Relaxed crystal structures

TlAlTe2 (I4/mcm), relaxed in r2SCAN:
{"group": "I4/mcm", "cell": {"a": 8.648, "c": 6.851}, "sites": [["Tl", "4a", 0, 0, 0.25], ["Al", "4b", 0, 0.5, 0.25], ["Te", "8h", 0.165, 0.665, 0]]}

Tl3TaTe4 (I-43m), relaxed in r2SCAN:
{"group": "I-43m", "cell": {"a": 8.405}, "sites": [["Tl", "6b", 0, 0.5, 0.5], ["Ta", "2a", 0, 0, 0], ["Te", "8c", 0.1794, 0.1794, 0.1794]]}

TlAl3Te5 (R3m), relaxed in r2SCAN:
{"group": "R3m", "cell": {"a": 7.943, "c": 16.869}, "sites": [["Tl", "3a", 0, 0, 0], ["Al", "9b", 0.1407, 0.8593, 0.2526], ["Te", "3a", 0, 0, 0.3673], ["Te", "3a", 0, 0, 0.6307], ["Te", "9b", 0.1534, 0.8466, 0.844]]}

TlAl3Te5 (P21), relaxed in r2SCAN:
{"group": "P2_1", "cell": {"a": 8.378, "b": 6.881, "c": 11.039, "beta": 100.56}, "sites": [["Tl", "2a", 0.1487, 0.07, 0.1238], ["Al", "2a", 0.6474, 0.17, 0.5699], ["Al", "2a", 0.1399, 0.1689, 0.5791], ["Al", "2a", 0.4721, 0.19, 0.8925], ["Te", "2a", 0.5336, 0.0698, 0.1201], ["Te", "2a", 0.8637, 0.0611, 0.4326], ["Te", "2a", 0.358, 0.0615, 0.4413], ["Te", "2a", 0.7229, 0.075, 0.7971], ["Te", "2a", 0.1854, 0.0517, 0.8006]]}

KAlTe2 (C2/c), relaxed in r2SCAN:
{"group": "C2/c", "cell": {"a": 9.098, "b": 11.453, "c": 6.747, "beta": 122.03}, "sites": [["K", "4e", 0, 0.3762, 0.25], ["Al", "4e", 0, -0.0052, 0.25], ["Te", "8f", 0.1908, 0.1213, 0.1442]]}

TlAlTe2 (I-4m2), relaxed in r2SCAN:
{"group": "I-4m2", "cell": {"a": 4.179, "c": 14.91}, "sites": [["Tl", "2a", 0, 0, 0], ["Al", "2c", 0, 0.5, 0.25], ["Te", "4e", 0, 0, 0.3587]]}
